Relaxed crystal structures

Y3Ni3Cu (Cmcm), relaxed in r2SCAN:
{"group": "Cmcm", "cell": {"a": 4.076, "b": 9.767, "c": 12.967}, "sites": [["Y", "4c", 0, 0.0116, 0.25], ["Y", "8f", 0, 0.294, 0.1027], ["Ni", "4c", 0, 0.7143, 0.25], ["Ni", "8f", 0, 0.4197, 0.5891], ["Cu", "4a", 0, 0, 0]]}

TbNi4Cu (P-6m2), relaxed in r2SCAN:
{"group": "P-6m2", "cell": {"a": 4.872, "c": 3.92}, "sites": [["Tb", "1a", 0, 0, 0], ["Ni", "1c", "1/3", "2/3", 0], ["Ni", "3k", 0.4994, 0.5006, 0.5], ["Cu", "1e", "2/3", "1/3", 0]]}
